Relaxed structures from a DFT study of the etch step F2(g) → F (on a further Si and a further Si) + F (on a further Si), with the surface's Si-Si parted (the first reaction of F2 near the Si-O back bond of (*O)2(*SiF)SiF; O inserted in two of its back bonds) on Si(100)-(2×1), with one F on each dimer atom

They can include metastable forms, forms that only their symmetry keeps from distorting, and reference structures, such as a clean host or a free molecule. Many lattices were held, and may come from another functional. Learned potentials proposed many of the starting structures, and made any amorphous part.

A slab (10 F, 16 H, 2 O and 56 Si atoms), relaxed in r2SCAN+rVV10 with the first 32 atoms held:
84
Lattice="10.8715 0 0 0 10.8715 0 0 0 27.5" pbc="T T F"
H 0.806 0.806 6.004
H 6.24 0.804 6
H 1.912 1.912 6.004
H 7.35 1.914 6
H 3.523 3.523 6.004
H 8.957 3.522 6
H 4.63 4.63 6.004
H 10.068 4.632 6
H 0.804 6.24 6
H 6.241 6.241 6.004
H 1.914 7.35 6
H 7.348 7.348 6.004
H 3.522 8.957 6
H 8.959 8.959 6.004
H 4.632 10.068 6
H 10.066 10.066 6.004
Si 0 0 6.927
Si 5.436 0 6.927
Si 2.718 2.718 6.927
Si 8.154 2.718 6.927
Si 0 5.436 6.927
Si 5.436 5.436 6.927
Si 2.718 8.154 6.927
Si 8.154 8.154 6.927
Si 4.077 1.359 8.286
Si 9.513 1.359 8.286
Si 1.359 4.077 8.286
Si 6.795 4.077 8.286
Si 4.077 6.795 8.286
Si 9.513 6.795 8.286
Si 1.359 9.513 8.286
Si 6.795 9.513 8.286
Si 8.132 0.023 9.641
Si 5.445 2.708 9.635
Si 10.855 2.734 9.645
Si 8.17 5.419 9.643
Si 2.699 5.455 9.638
Si 0.034 8.119 9.637
Si 5.417 8.171 9.643
Si 2.733 10.86 9.644
Si 1.365 1.37 10.95
Si 4.07 4.083 10.93
Si 6.787 6.79 10.939
Si 9.526 9.502 10.898
Si 6.778 1.375 11.05
Si 9.512 4.076 11.062
Si 1.373 6.782 11.076
Si 4.075 9.516 11.058
Si 8.171 8.156 12.231
Si 0.004 10.847 12.24
Si 2.722 2.751 12.282
Si 5.413 5.431 12.271
Si 5.417 0.025 12.442
Si 8.125 2.735 12.443
Si 0.006 5.422 12.463
Si 2.73 8.154 12.46
Si 9.48 1.23 13.648
Si 4.003 1.422 13.737
Si 1.238 3.855 13.741
Si 6.727 4.149 13.739
Si 9.469 6.849 13.702
Si 4.297 6.91 13.719
Si 1.304 9.547 13.725
Si 6.912 9.534 13.653
Si 2.182 0.485 14.922
Si 0.348 2.05 14.876
Si 7.674 5.968 14.917
Si 6.094 7.789 14.878
Si 10.361 8.648 14.918
Si 8.661 10.356 14.903
Si 5.072 3.077 15.029
O 1.945 4.398 15.133
O 3.709 6.174 15.074
Si 3.437 4.698 15.676
F 5.724 2.437 16.349
F 2.583 0.151 16.437
F 10.843 2.506 16.366
F 8.046 5.579 16.426
F 5.647 8.152 16.374
F 10.707 8.258 16.432
F 8.261 10.762 16.4
F 2.732 7.761 16.742
F 3.414 4.772 17.247
F 2.346 8.536 17.853

A slab (10 F, 16 H, 2 O and 56 Si atoms), relaxed in r2SCAN+rVV10 with the first 32 atoms held:
84
Lattice="10.8715 0 0 0 10.8715 0 0 0 27.5" pbc="T T F"
H 0.806 0.806 6.004
H 6.24 0.804 6
H 1.912 1.912 6.004
H 7.35 1.914 6
H 3.523 3.523 6.004
H 8.957 3.522 6
H 4.63 4.63 6.004
H 10.068 4.632 6
H 0.804 6.24 6
H 6.241 6.241 6.004
H 1.914 7.35 6
H 7.348 7.348 6.004
H 3.522 8.957 6
H 8.959 8.959 6.004
H 4.632 10.068 6
H 10.066 10.066 6.004
Si 0 0 6.927
Si 5.436 0 6.927
Si 2.718 2.718 6.927
Si 8.154 2.718 6.927
Si 0 5.436 6.927
Si 5.436 5.436 6.927
Si 2.718 8.154 6.927
Si 8.154 8.154 6.927
Si 4.077 1.359 8.286
Si 9.513 1.359 8.286
Si 1.359 4.077 8.286
Si 6.795 4.077 8.286
Si 4.077 6.795 8.286
Si 9.513 6.795 8.286
Si 1.359 9.513 8.286
Si 6.795 9.513 8.286
Si 2.713 0.002 9.643
Si 5.446 2.702 9.625
Si 8.177 5.419 9.637
Si 2.697 5.458 9.622
Si 0.02 8.139 9.639
Si 5.404 8.174 9.636
Si 8.159 0.009 9.666
Si 10.86 2.72 9.657
Si 4.076 4.091 10.901
Si 6.793 6.802 10.912
Si 1.333 1.331 10.992
Si 6.768 1.366 11.045
Si 1.359 6.786 11.042
Si 4.034 9.508 11.043
Si 9.599 9.545 10.977
Si 9.516 4.072 11.061
Si 2.687 2.792 12.231
Si 5.461 5.398 12.232
Si 8.145 8.195 12.202
Si 5.371 0.009 12.415
Si 8.14 2.708 12.431
Si 10.859 5.471 12.448
Si 2.747 8.093 12.443
Si 0.182 10.73 12.44
Si 9.504 1.188 13.611
Si 6.865 9.551 13.638
Si 3.996 1.489 13.661
Si 1.241 3.928 13.713
Si 6.744 4.117 13.723
Si 4.335 6.84 13.671
Si 9.373 6.845 13.662
Si 1.304 8.964 14.11
Si 0.198 2.23 14.877
Si 7.632 5.946 14.904
Si 6.074 7.784 14.852
Si 8.56 10.418 14.914
Si 5.117 3.034 15.012
O 3.873 6.059 15.044
Si 10.08 8.594 15.039
O 2.006 4.367 15.117
Si 2.255 1.071 15.169
F 1.966 7.94 15.226
F 2.039 10.263 15.25
Si 3.499 4.64 15.685
F 5.79 2.286 16.261
F 10.609 2.783 16.309
F 5.579 8.152 16.332
F 8.037 5.561 16.405
F 8.127 10.869 16.387
F 10.23 8.138 16.568
F 2.758 1.33 16.655
F 3.436 4.746 17.252

A slab (10 F, 16 H, 2 O and 56 Si atoms), relaxed in r2SCAN+rVV10 with the first 32 atoms held:
84
Lattice="10.8715 0 0 0 10.8715 0 0 0 27.5" pbc="T T F"
H 0.806 0.806 6.004
H 6.24 0.804 6
H 1.912 1.912 6.004
H 7.35 1.914 6
H 3.523 3.523 6.004
H 8.957 3.522 6
H 4.63 4.63 6.004
H 10.068 4.632 6
H 0.804 6.24 6
H 6.241 6.241 6.004
H 1.914 7.35 6
H 7.348 7.348 6.004
H 3.522 8.957 6
H 8.959 8.959 6.004
H 4.632 10.068 6
H 10.066 10.066 6.004
Si 0 0 6.927
Si 5.436 0 6.927
Si 2.718 2.718 6.927
Si 8.154 2.718 6.927
Si 0 5.436 6.927
Si 5.436 5.436 6.927
Si 2.718 8.154 6.927
Si 8.154 8.154 6.927
Si 4.077 1.359 8.286
Si 9.513 1.359 8.286
Si 1.359 4.077 8.286
Si 6.795 4.077 8.286
Si 4.077 6.795 8.286
Si 9.513 6.795 8.286
Si 1.359 9.513 8.286
Si 6.795 9.513 8.286
Si 8.132 0.023 9.639
Si 5.444 2.71 9.635
Si 10.856 2.732 9.644
Si 8.166 5.421 9.641
Si 2.702 5.455 9.639
Si 0.039 8.118 9.637
Si 5.414 8.172 9.644
Si 2.733 10.856 9.645
Si 1.366 1.366 10.949
Si 4.074 4.087 10.935
Si 6.781 6.789 10.94
Si 9.531 9.505 10.895
Si 6.776 1.373 11.047
Si 9.507 4.075 11.053
Si 1.382 6.786 11.079
Si 4.068 9.509 11.067
Si 8.173 8.157 12.218
Si 0.007 10.844 12.245
Si 2.724 2.747 12.277
Si 5.409 5.439 12.286
Si 5.411 0.024 12.438
Si 8.123 2.735 12.436
Si 0.007 5.421 12.443
Si 2.732 8.148 12.49
Si 9.486 1.243 13.643
Si 6.917 9.542 13.635
Si 3.997 1.418 13.738
Si 1.243 3.865 13.724
Si 6.722 4.139 13.739
Si 9.472 6.845 13.681
Si 1.296 9.546 13.746
Si 4.311 6.916 13.764
Si 2.172 0.494 14.93
Si 0.352 2.07 14.872
Si 7.693 5.953 14.9
Si 6.143 7.789 14.875
Si 10.328 8.651 14.908
Si 8.653 10.373 14.889
Si 5.067 3.065 15.035
O 1.96 4.45 15.09
O 3.779 6.172 15.135
Si 3.441 4.693 15.685
F 5.72 2.414 16.348
F 10.856 2.527 16.363
F 8.069 5.57 16.409
F 5.811 8.163 16.401
F 10.593 8.249 16.441
F 8.256 10.771 16.388
F 2.559 0.196 16.456
F 2.072 8.249 16.842
F 3.475 8.395 16.882
F 3.37 4.729 17.257

A slab (10 F, 16 H, 2 O and 56 Si atoms), relaxed in r2SCAN+rVV10 with the first 32 atoms held:
84
Lattice="10.8715 0 0 0 10.8715 0 0 0 27.5" pbc="T T F"
H 0.806 0.806 6.004
H 6.24 0.804 6
H 1.912 1.912 6.004
H 7.35 1.914 6
H 3.523 3.523 6.004
H 8.957 3.522 6
H 4.63 4.63 6.004
H 10.068 4.632 6
H 0.804 6.24 6
H 6.241 6.241 6.004
H 1.914 7.35 6
H 7.348 7.348 6.004
H 3.522 8.957 6
H 8.959 8.959 6.004
H 4.632 10.068 6
H 10.066 10.066 6.004
Si 0 0 6.927
Si 5.436 0 6.927
Si 2.718 2.718 6.927
Si 8.154 2.718 6.927
Si 0 5.436 6.927
Si 5.436 5.436 6.927
Si 2.718 8.154 6.927
Si 8.154 8.154 6.927
Si 4.077 1.359 8.286
Si 9.513 1.359 8.286
Si 1.359 4.077 8.286
Si 6.795 4.077 8.286
Si 4.077 6.795 8.286
Si 9.513 6.795 8.286
Si 1.359 9.513 8.286
Si 6.795 9.513 8.286
Si 8.133 0.022 9.639
Si 5.445 2.71 9.635
Si 10.856 2.732 9.644
Si 8.165 5.421 9.641
Si 2.702 5.455 9.639
Si 0.039 8.119 9.637
Si 5.414 8.172 9.645
Si 2.734 10.856 9.645
Si 1.366 1.365 10.949
Si 4.075 4.087 10.935
Si 6.781 6.789 10.941
Si 9.531 9.504 10.895
Si 6.776 1.373 11.047
Si 9.508 4.075 11.052
Si 1.384 6.787 11.078
Si 4.07 9.509 11.067
Si 8.174 8.156 12.218
Si 0.007 10.844 12.246
Si 2.726 2.746 12.276
Si 5.408 5.439 12.287
Si 5.413 0.025 12.439
Si 8.124 2.735 12.435
Si 0.008 5.422 12.441
Si 2.734 8.149 12.49
Si 9.489 1.245 13.644
Si 6.921 9.543 13.635
Si 4 1.42 13.741
Si 1.245 3.867 13.72
Si 6.726 4.141 13.737
Si 9.476 6.846 13.682
Si 1.299 9.547 13.746
Si 4.313 6.918 13.766
Si 2.174 0.496 14.931
Si 0.355 2.074 14.87
Si 7.696 5.953 14.899
Si 6.148 7.79 14.874
Si 10.333 8.651 14.909
Si 8.657 10.373 14.89
Si 5.07 3.072 15.035
O 1.963 4.456 15.083
O 3.779 6.182 15.141
Si 3.442 4.701 15.684
F 5.721 2.425 16.351
F 10.859 2.533 16.362
F 8.067 5.57 16.41
F 5.816 8.159 16.401
F 10.6 8.25 16.441
F 8.26 10.772 16.389
F 2.559 0.193 16.456
F 2.076 8.247 16.926
F 3.478 8.373 16.992
F 3.366 4.729 17.256
